Relaxed point defects in SnZn2S4 (I-4)

Each is one defect in a periodic cell, named by the atoms that it adds and removes. Nearby atoms may have rearranged, and its site needn't be the most stable one. Unless it was free, the lattice is the bulk crystal's, which may come from another functional.

S in place of one Zn atom (S33Sn8Zn15, charge +3, atomic moments summing to 0.7 μB), relaxed in r2SCAN:
56
Lattice="-10.7487 0 0 0 -10.7487 0 -5.3744 -5.3744 10.8601" pbc="T T T"
Zn -8.057 -2.674 0.01
Zn -2.748 -2.679 0.002
S -9.458 -9.297 1.301
S -1.275 -6.853 1.337
S -3.962 -9.441 1.436
S -6.772 -6.696 1.435
S -1.441 -1.342 1.428
S -3.943 -4.076 1.466
S -9.311 -4.031 1.47
S -6.851 -1.237 1.454
S -10.804 -8.156 2.359
Zn -5.659 -2.907 2.375
Zn -5.373 -8.066 2.714
Zn -10.756 -2.676 2.72
S -9.438 -11.971 3.989
S -6.704 -9.483 4.017
S -3.982 -6.677 3.989
S -9.23 -6.479 4.008
S -12.129 -4.065 4.007
S -6.666 -4.045 4.044
S -12.737 -10.095 4.212
S -3.515 -11.51 4.284
Sn -8.086 -13.388 5.415
Sn -8.031 -8.042 5.43
Zn -10.764 -5.397 5.395
Zn -5.309 -5.375 5.428
Sn -13.241 -13.424 5.622
Zn -10.748 -10.898 5.578
Zn -5.423 -10.568 5.62
Sn -2.874 -8.102 5.572
S -9.508 -9.362 6.82
S -12.013 -6.808 6.812
S -9.496 -4.013 6.823
S -6.627 -12.111 6.86
S -6.621 -6.71 6.866
S -4.079 -3.974 6.866
S -11.895 -12.156 7.136
S -4.209 -9.312 7.134
Zn -8.066 -10.73 8.088
Zn -13.406 -5.383 8.093
Zn -8.099 -5.381 8.085
Zn -13.404 -10.709 8.202
S -6.711 -14.708 9.343
S -12.079 -14.733 9.41
S -14.803 -12.166 9.39
S -9.369 -12.154 9.422
S -14.752 -6.785 9.414
S -9.436 -6.804 9.399
S -12.047 -9.295 9.461
S -6.766 -9.327 9.451
Sn -5.495 -5.48 10.732
Zn -8.15 -13.58 10.758
Zn -13.319 -13.317 10.751
Sn -10.729 -10.771 10.837
Sn -16.019 -10.639 10.775
Sn -10.735 -5.384 10.833

S in place of one Zn atom (S33Sn8Zn15, charge +1, atomic moments summing to 0.7 μB), loosely relaxed in r2SCAN:
56
Lattice="-10.7487 0 0 0 -10.7487 0 -5.3744 -5.3744 10.8601" pbc="T T T"
Sn -5.372 -5.349 0.036
Zn -8.018 -2.696 0.046
Sn -5.379 -0.019 0.03
Zn -2.738 -2.693 0.056
S -9.373 -9.363 1.156
S -1.27 -6.871 1.28
S -6.793 -6.702 1.442
S -3.969 -9.434 1.469
S -3.955 -4.061 1.499
S -9.318 -4.039 1.483
S -6.808 -1.309 1.478
S -1.424 -1.329 1.458
S -10.658 -8.131 2.214
Zn -5.387 -8.059 2.759
Zn -10.757 -2.684 2.769
Zn -5.387 -2.681 2.773
S -9.421 -11.999 4.024
S -4.046 -12.015 4.044
S -6.755 -9.451 4.032
S -4.032 -6.646 4.025
S -12.113 -4.102 4.023
S -6.736 -4.085 4.046
S -12.313 -9.651 4.131
S -9.229 -6.426 4.139
Sn -13.44 -13.429 5.462
Sn -8.087 -13.415 5.464
Zn -10.785 -10.74 5.482
Zn -5.399 -10.721 5.473
Sn -2.726 -8.072 5.48
Sn -8.058 -8.014 5.481
Zn -10.755 -5.355 5.49
Zn -5.386 -5.383 5.47
S -12.004 -12.151 6.927
S -6.65 -12.109 6.899
S -9.489 -9.366 6.879
S -4.163 -9.361 6.938
S -12.012 -6.759 6.882
S -6.605 -6.748 6.944
S -9.514 -3.957 6.926
S -4.106 -4.017 6.892
Zn -13.409 -10.71 8.079
Zn -8.076 -10.737 8.111
Zn -13.42 -5.384 8.1
Zn -8.111 -5.399 8.079
S -12.05 -14.744 9.402
S -6.736 -14.738 9.357
S -14.774 -12.126 9.361
S -12.079 -9.334 9.445
S -14.734 -6.839 9.414
S -9.406 -12.125 9.458
S -6.762 -9.325 9.461
S -9.418 -6.793 9.455
Zn -13.282 -13.298 10.697
Sn -5.491 -5.524 10.71
Zn -8.183 -13.584 10.761
Sn -16.01 -10.638 10.774

S in place of one Sn atom (S33Sn7Zn16, charge +1, atomic moments summing to 0.7 μB), loosely relaxed in r2SCAN:
56
Lattice="-10.7487 0 0 0 -10.7487 0 -5.3744 -5.3744 10.8601" pbc="T T T"
Zn -2.681 -8.023 0.053
Zn -8.056 -2.675 0.093
Zn -2.681 -2.729 0.097
S -9.473 -9.469 1.186
S -3.934 -9.431 1.416
S -6.834 -6.762 1.42
S -1.383 -6.687 1.432
S -6.771 -1.275 1.421
S -4.015 -4.104 1.452
S -9.37 -4.003 1.452
S -1.626 -1.403 1.652
Zn -10.8 -8.087 2.717
Zn -5.373 -8.093 2.696
Zn -10.839 -2.702 2.739
Zn -5.388 -2.688 2.699
S -9.424 -12.046 3.998
S -4.009 -12.029 3.969
S -12.115 -9.495 4.005
S -6.739 -9.5 3.968
S -9.41 -6.702 3.992
S -4.02 -6.658 3.953
S -6.746 -4.094 3.974
S -12.086 -4.164 4.074
Zn -10.738 -10.753 5.438
Zn -5.374 -10.757 5.424
Sn -8.043 -8.088 5.426
Sn -2.699 -8.052 5.412
Zn -5.365 -5.371 5.368
Sn -13.418 -2.681 5.419
Sn -8.063 -2.686 5.424
Zn -10.713 -5.414 5.497
S -6.573 -6.771 6.829
S -4.14 -3.979 6.824
S -12.017 -12.102 6.873
S -6.646 -12.109 6.872
S -9.472 -9.387 6.87
S -4.111 -9.378 6.854
S -12.063 -6.753 6.917
S -9.382 -4.067 6.918
Zn -13.434 -10.722 8.112
Zn -8.055 -10.73 8.145
Zn -7.962 -5.466 8.134
Zn -13.431 -5.265 8.06
S -12.041 -14.695 9.374
S -9.392 -12.17 9.431
S -14.798 -12.131 9.392
S -12.134 -9.3 9.449
S -6.717 -9.302 9.445
S -9.338 -6.801 9.446
S -6.455 -14.781 9.505
S -14.928 -6.464 9.559
S -5.336 -15.997 10.776
Zn -13.413 -13.42 10.754
Sn -16.108 -10.717 10.841
Sn -10.709 -5.372 10.813
Sn -10.795 -10.776 10.856

Zn in place of one S atom (S31Sn8Zn17, charge +2), loosely relaxed in r2SCAN:
56
Lattice="-10.7487 0 0 0 -10.7487 0 -5.3744 -5.3744 10.8601" pbc="T T T"
Sn -10.474 -10.484 0.314
S -6.786 -1.376 1.325
S -3.968 -9.414 1.413
S -1.447 -6.691 1.352
S -6.834 -6.65 1.378
S -9.336 -4.06 1.406
S -3.952 -3.987 1.402
S -1.415 -1.265 1.403
Zn -10.883 -2.737 2.544
Zn -5.352 -7.982 2.561
Zn -5.337 -2.719 2.748
Zn -8.029 -10.878 2.767
Zn -11.034 -7.769 2.951
S -4.073 -6.632 3.944
S -9.504 -12.089 4.023
S -4.042 -11.99 3.963
S -12.161 -9.454 3.956
S -6.749 -9.394 3.963
S -9.403 -6.58 3.959
S -12.106 -4.097 3.987
S -6.766 -4.09 3.959
Zn -5.35 -10.797 5.45
Sn -2.767 -8.03 5.418
Zn -5.397 -5.364 5.403
Sn -2.718 -2.692 5.4
Zn -10.85 -10.673 5.456
Sn -8.159 -7.984 5.479
Zn -10.791 -5.328 5.464
Sn -8.035 -2.75 5.498
S -12.047 -12.104 6.833
S -4.171 -9.356 6.848
S -12.073 -6.731 6.838
S -6.645 -6.746 6.844
S -4.148 -3.999 6.829
S -6.675 -12.074 6.854
S -9.525 -9.382 6.851
S -9.462 -4.045 6.905
Zn -13.468 -10.724 8.074
Zn -13.573 -5.451 8.117
Zn -8.105 -10.745 8.151
Zn -7.962 -5.363 8.231
S -12.133 -14.764 9.345
S -14.841 -12.159 9.349
S -9.468 -12.148 9.412
S -12.129 -9.312 9.367
S -6.742 -9.325 9.385
S -9.433 -6.791 9.384
S -14.936 -6.717 9.449
S -6.636 -14.734 9.502
Zn -13.171 -13.147 10.524
Zn -13.616 -8.097 10.685
Sn -10.695 -16.059 10.767
Zn -8.051 -13.465 10.763
Sn -10.739 -10.656 10.819
Sn -5.392 -10.716 10.81
Zn -8.001 -7.972 10.843

Zn in place of one S atom (S31Sn8Zn17, charge +4), loosely relaxed in r2SCAN:
56
Lattice="-10.7487 0 0 0 -10.7487 0 -5.3744 -5.3744 10.8601" pbc="T T T"
Zn -2.793 -2.746 0.022
S -1.424 -6.73 1.335
S -3.936 -9.429 1.442
S -6.808 -6.643 1.402
S -6.743 -1.378 1.358
S -1.47 -1.283 1.425
S -9.333 -4.08 1.452
S -3.95 -4.066 1.497
Zn -5.301 -7.952 2.58
Zn -10.815 -2.746 2.601
Zn -5.315 -2.726 2.799
Zn -7.768 -11.005 3.022
Zn -11.092 -7.674 3.069
S -9.501 -12.038 4.029
S -4.024 -11.961 3.968
S -12.172 -9.43 3.982
S -6.665 -9.341 4.042
S -4.048 -6.602 3.975
S -9.37 -6.546 3.956
S -12.14 -4.063 3.957
S -6.787 -4.076 3.973
Sn -2.703 -13.394 5.411
Zn -10.806 -5.307 5.411
Zn -5.395 -5.335 5.395
Zn -5.301 -10.778 5.499
Zn -10.86 -10.624 5.492
Sn -8.172 -7.974 5.491
Sn -2.784 -8.021 5.457
Sn -8.044 -2.726 5.509
S -12.029 -6.722 6.83
S -4.159 -3.949 6.826
S -12.034 -12.081 6.858
S -6.659 -12.078 6.871
S -9.518 -9.355 6.884
S -4.175 -9.333 6.91
S -6.685 -6.68 6.852
S -9.597 -3.928 6.87
Zn -13.448 -5.297 7.973
Zn -8.201 -5.347 8.027
Zn -13.458 -10.705 8.092
Zn -8.072 -10.715 8.134
S -6.734 -14.709 9.307
S -14.842 -12.155 9.349
S -12.103 -14.721 9.361
S -9.418 -12.136 9.408
S -12.073 -9.311 9.388
S -6.74 -9.282 9.433
S -14.651 -6.782 9.384
S -9.443 -6.789 9.412
Sn -5.782 -5.831 10.361
Zn -13.104 -13.048 10.483
Sn -10.695 -16.032 10.789
Zn -8.096 -13.465 10.812
Sn -10.71 -10.686 10.839
Sn -5.379 -10.724 10.824
Zn -13.482 -8.202 10.832

Zn in place of one S atom (S31Sn8Zn17, charge +3, atomic moments summing to 0.6 μB), loosely relaxed in r2SCAN:
56
Lattice="-10.7487 0 0 0 -10.7487 0 -5.3744 -5.3744 10.8601" pbc="T T T"
Sn -10.748 -10.672 0.018
S -1.432 -6.717 1.335
S -6.769 -1.382 1.328
S -3.951 -9.42 1.42
S -6.816 -6.633 1.385
S -9.34 -4.065 1.418
S -3.93 -4.011 1.435
S -1.47 -1.282 1.421
Zn -5.319 -7.959 2.557
Zn -10.865 -2.741 2.558
Zn -5.322 -2.728 2.76
Zn -7.806 -11.009 2.984
Zn -11.078 -7.699 3.032
S -9.499 -12.075 4.032
S -4.042 -11.982 3.973
S -12.164 -9.446 3.963
S -6.688 -9.35 4.016
S -9.382 -6.555 3.957
S -4.055 -6.617 3.954
S -12.124 -4.08 3.976
S -6.773 -4.088 3.961
Sn -2.717 -13.426 5.412
Sn -2.775 -8.031 5.432
Zn -5.398 -5.358 5.398
Zn -10.798 -5.314 5.441
Zn -5.326 -10.785 5.483
Zn -10.856 -10.651 5.476
Sn -8.171 -7.972 5.492
Sn -8.038 -2.762 5.513
S -12.04 -12.1 6.845
S -12.05 -6.733 6.828
S -6.654 -6.73 6.847
S -4.153 -3.991 6.834
S -6.671 -12.08 6.857
S -9.522 -9.373 6.868
S -4.166 -9.343 6.883
S -9.528 -4 6.902
Zn -13.456 -10.716 8.08
Zn -8.091 -10.742 8.145
Zn -13.534 -5.421 8.059
Zn -8.071 -5.385 8.137
S -14.832 -12.164 9.343
S -12.135 -14.772 9.356
S -6.74 -14.697 9.38
S -9.476 -12.129 9.406
S -12.112 -9.297 9.375
S -6.731 -9.32 9.39
S -14.879 -6.775 9.388
S -9.448 -6.806 9.39
Zn -13.096 -13.073 10.474
Zn -13.582 -8.13 10.731
Sn -10.685 -16.053 10.773
Zn -8.097 -13.445 10.773
Sn -5.383 -10.726 10.806
Sn -10.727 -10.641 10.829
Zn -8.049 -8.031 10.832

Zn in place of one Sn atom (S32Sn7Zn17, charge -2), relaxed in r2SCAN:
56
Lattice="-10.7487 0 0 0 -10.7487 0 -5.3744 -5.3744 10.8601" pbc="T T T"
Zn -10.75 -10.747 0.005
Sn -5.375 -10.745 0.003
Zn -8.136 -8.156 0.055
Zn -2.622 -2.599 0.051
S -9.363 -9.481 1.41
S -3.966 -9.409 1.435
S -6.794 -6.71 1.415
S -1.417 -6.699 1.428
S -9.332 -4.05 1.43
S -3.957 -4.042 1.42
S -6.782 -1.341 1.427
S -1.392 -1.27 1.401
Zn -10.692 -8.113 2.604
Zn -10.81 -2.633 2.598
Zn -5.383 -8.055 2.687
Zn -5.369 -2.692 2.686
S -9.412 -12.045 3.985
S -4.036 -12.035 4.004
S -6.718 -9.458 4.008
S -12.093 -9.447 3.993
S -9.426 -6.66 3.997
S -4.04 -6.656 4.011
S -12.075 -4.083 3.999
S -6.715 -4.087 4.013
Sn -8.082 -13.435 5.435
Zn -10.751 -10.749 5.401
Zn -5.377 -10.749 5.43
Sn -13.419 -8.05 5.438
Sn -8.069 -8.041 5.428
Zn -10.751 -5.374 5.434
Sn -2.685 -2.702 5.425
Zn -5.378 -5.374 5.458
S -9.471 -9.404 6.849
S -12.024 -12.097 6.851
S -6.649 -12.107 6.857
S -4.093 -9.397 6.852
S -12.031 -6.709 6.872
S -6.659 -6.733 6.873
S -9.461 -4.042 6.863
S -4.086 -4.021 6.868
Zn -8.064 -10.76 8.151
Zn -13.432 -10.741 8.151
Zn -13.495 -5.427 8.242
Zn -7.998 -5.317 8.237
S -12.086 -14.71 9.432
S -9.398 -12.16 9.448
S -14.768 -12.147 9.435
S -12.102 -9.335 9.444
S -6.735 -9.347 9.432
S -9.414 -6.779 9.428
S -6.648 -14.745 9.46
S -14.851 -6.747 9.46
Zn -7.971 -13.514 10.811
Zn -13.528 -7.988 10.807
Sn -10.751 -10.747 10.859
Sn -5.377 -10.745 10.859

Zn in place of one Sn atom (S32Sn7Zn17, charge -1, atomic moments summing to 0.7 μB), relaxed in r2SCAN:
56
Lattice="-10.7487 0 0 0 -10.7487 0 -5.3744 -5.3744 10.8601" pbc="T T T"
Zn -0.006 -10.752 0.013
Sn -5.373 -10.741 0.006
Zn -8.141 -8.147 0.046
Sn -10.75 -5.368 0.007
Zn -2.62 -2.608 0.041
S -9.356 -9.5 1.417
S -3.969 -9.408 1.441
S -6.799 -6.718 1.413
S -1.406 -6.702 1.44
S -9.34 -4.043 1.444
S -3.951 -4.036 1.42
S -6.775 -1.343 1.429
S -1.402 -1.254 1.409
Zn -10.697 -8.124 2.623
Zn -10.803 -2.62 2.618
Zn -5.386 -8.056 2.7
Zn -5.366 -2.694 2.697
S -9.407 -12.029 3.989
S -4.033 -12.027 4.002
S -12.096 -9.463 3.995
S -6.727 -9.47 4.003
S -9.418 -6.661 3.986
S -4.034 -6.65 3.998
S -12.08 -4.078 3.99
S -6.721 -4.097 4.001
Sn -8.072 -13.43 5.421
Zn -10.749 -10.75 5.416
Zn -5.377 -10.749 5.434
Sn -13.426 -8.057 5.424
Sn -8.069 -8.047 5.423
Zn -10.75 -5.374 5.421
Zn -5.375 -5.375 5.441
Sn -2.684 -2.695 5.423
S -12.026 -12.104 6.861
S -6.649 -12.11 6.866
S -9.47 -9.395 6.858
S -4.097 -9.389 6.861
S -12.024 -6.721 6.858
S -6.648 -6.735 6.868
S -9.467 -4.028 6.85
S -4.1 -4.016 6.865
Zn -13.439 -10.75 8.146
Zn -8.058 -10.748 8.144
Zn -13.475 -5.415 8.169
Zn -8.02 -5.332 8.17
S -12.106 -14.72 9.431
S -14.789 -12.162 9.435
S -9.401 -12.16 9.436
S -12.097 -9.337 9.433
S -6.713 -9.329 9.428
S -9.398 -6.771 9.432
S -6.713 -14.792 9.513
S -14.79 -6.702 9.508
Zn -8.005 -13.472 10.842
Zn -13.492 -8.026 10.835
Sn -10.751 -10.747 10.853

Sn in place of one S atom (S31Sn9Zn16, charge -2), relaxed in r2SCAN:
56
Lattice="-10.7487 0 0 0 -10.7487 0 -5.3744 -5.3744 10.8601" pbc="T T T"
Sn -10.773 -10.73 0.053
Zn -7.794 -8.183 0.055
S -3.972 -9.416 1.401
S -1.444 -6.685 1.411
S -6.718 -6.641 1.432
S -9.353 -4.01 1.408
S -6.739 -1.397 1.353
S -1.558 -1.398 1.353
S -3.942 -4.081 1.478
Sn -9.101 -9.515 1.843
Zn -10.741 -2.506 2.608
Zn -5.314 -7.995 2.702
Zn -10.828 -7.969 2.845
Zn -5.407 -2.748 2.758
S -9.365 -11.519 3.435
S -4.052 -12.011 3.978
S -12.254 -9.376 4.029
S -6.659 -9.375 4.048
S -6.747 -4.079 4.039
S -11.963 -3.988 4.029
S -4.025 -6.615 4.065
S -9.464 -6.501 4.119
Zn -10.711 -10.69 5.192
Sn -8.38 -13.357 5.384
Sn -2.677 -13.406 5.392
Sn -8.085 -7.971 5.435
Zn -5.43 -5.298 5.439
Zn -5.423 -10.84 5.492
Sn -2.793 -8.068 5.544
Zn -10.764 -5.301 5.618
S -11.966 -12.042 6.744
S -9.453 -9.441 6.775
S -6.634 -12.198 6.871
S -4.159 -9.475 6.948
S -12.076 -6.75 6.918
S -6.61 -6.757 6.888
S -4.058 -3.99 6.854
S -9.507 -4.135 7.101
Zn -13.422 -10.829 8.137
Zn -8.003 -10.809 8.052
Zn -8.074 -5.483 8.194
Zn -13.488 -5.403 8.19
S -11.992 -14.756 9.335
S -6.764 -14.769 9.395
S -9.407 -12.137 9.407
S -12.096 -9.37 9.404
S -6.696 -9.413 9.405
S -9.432 -6.943 9.429
S -14.868 -6.837 9.354
S -14.673 -12.266 9.532
Zn -8.039 -13.458 10.808
Sn -10.703 -10.713 10.849
Zn -8.059 -8.184 10.843
Zn -13.49 -8.056 10.771
Sn -10.699 -5.426 10.804
Sn -16.086 -10.801 10.854

Sn in place of one S atom (S31Sn9Zn16, charge -3, atomic moments summing to 0.7 μB), loosely relaxed in r2SCAN:
56
Lattice="-10.7487 0 0 0 -10.7487 0 -5.3744 -5.3744 10.8601" pbc="T T T"
Sn -0.046 -10.736 0.038
Zn -7.771 -8.199 0.018
Sn -10.675 -5.469 0.053
S -1.566 -1.411 1.338
S -6.719 -6.64 1.421
S -6.812 -1.432 1.382
S -3.928 -9.329 1.459
S -1.536 -6.698 1.455
S -3.947 -4.065 1.458
S -9.307 -3.942 1.452
Sn -9.124 -9.487 1.824
Zn -10.723 -2.486 2.606
Zn -5.297 -7.958 2.717
Zn -5.445 -2.755 2.733
Zn -10.886 -7.97 2.824
S -9.381 -11.473 3.435
S -4.071 -12.024 3.971
S -6.658 -9.35 4.049
S -11.961 -3.973 4.029
S -12.262 -9.384 4.055
S -4.021 -6.583 4.098
S -9.486 -6.516 4.112
S -6.731 -4.102 4.055
Zn -10.707 -10.68 5.204
Sn -8.384 -13.366 5.355
Sn -2.681 -13.398 5.394
Sn -8.089 -7.96 5.44
Zn -5.432 -10.828 5.478
Zn -5.417 -5.284 5.475
Sn -2.796 -8.061 5.551
Zn -10.765 -5.295 5.613
S -11.951 -12.043 6.732
S -6.65 -12.19 6.848
S -9.446 -9.438 6.776
S -4.148 -9.49 6.945
S -6.597 -6.759 6.884
S -12.076 -6.747 6.916
S -4.05 -3.975 6.87
S -9.487 -4.14 7.086
Zn -13.419 -10.868 8.145
Zn -7.992 -10.798 8.067
Zn -8.082 -5.512 8.197
Zn -13.467 -5.383 8.206
S -11.961 -14.777 9.336
S -14.87 -6.824 9.339
S -6.791 -14.769 9.392
S -9.413 -12.131 9.4
S -12.116 -9.375 9.396
S -6.668 -9.439 9.4
S -9.414 -7.016 9.351
S -14.643 -12.334 9.481
Zn -8.052 -13.448 10.828
Sn -10.709 -10.705 10.84
Zn -8.04 -8.201 10.786
Zn -13.501 -8.047 10.775
Sn -10.643 -5.474 10.854

Sn in place of one Zn atom (S32Sn9Zn15, charge +2), loosely relaxed in r2SCAN:
56
Lattice="-10.7487 0 0 0 -10.7487 0 -5.3744 -5.3744 10.8601" pbc="T T T"
Sn -5.382 -5.358 0.006
Zn -8.029 -2.689 0.019
Zn -2.731 -2.686 0.017
Sn -5.376 -0.009 0.004
S -9.3 -9.478 1.401
S -3.955 -9.431 1.45
S -6.796 -6.697 1.445
S -1.454 -6.648 1.387
S -6.798 -1.313 1.448
S -1.433 -1.329 1.447
S -9.317 -4.051 1.454
S -3.954 -4.064 1.454
Sn -10.752 -8.059 2.701
Zn -5.377 -8.063 2.702
Zn -10.749 -2.687 2.712
Zn -5.377 -2.687 2.705
S -9.397 -12.022 3.99
S -4.015 -12.025 3.981
S -12.144 -9.497 4.048
S -6.724 -9.487 3.989
S -9.361 -6.624 4.048
S -4.03 -6.636 3.983
S -12.11 -4.097 3.987
S -6.739 -4.096 3.985
Sn -8.052 -13.432 5.431
Sn -2.702 -13.435 5.431
Zn -5.375 -10.793 5.419
Zn -5.375 -5.336 5.418
Zn -10.692 -10.826 5.492
Sn -7.976 -8.124 5.507
Sn -2.779 -7.994 5.507
Zn -10.822 -5.299 5.493
S -12.025 -12.125 6.876
S -6.642 -12.117 6.875
S -9.491 -9.378 6.879
S -4.124 -9.419 6.868
S -12.009 -6.75 6.888
S -6.622 -6.71 6.874
S -9.475 -4.006 6.868
S -4.104 -4.013 6.871
Zn -13.425 -10.754 8.139
Zn -8.061 -10.763 8.133
Zn -13.439 -5.361 8.139
Zn -8.075 -5.37 8.136
S -12.08 -14.718 9.422
S -6.706 -14.696 9.419
S -14.804 -12.17 9.42
S -9.43 -12.146 9.42
S -12.092 -9.338 9.423
S -6.746 -9.311 9.42
S -14.764 -6.807 9.425
S -9.416 -6.779 9.423
Zn -8.152 -13.495 10.803
Zn -13.364 -13.377 10.808
Sn -16.065 -10.653 10.786
Sn -5.441 -5.461 10.789
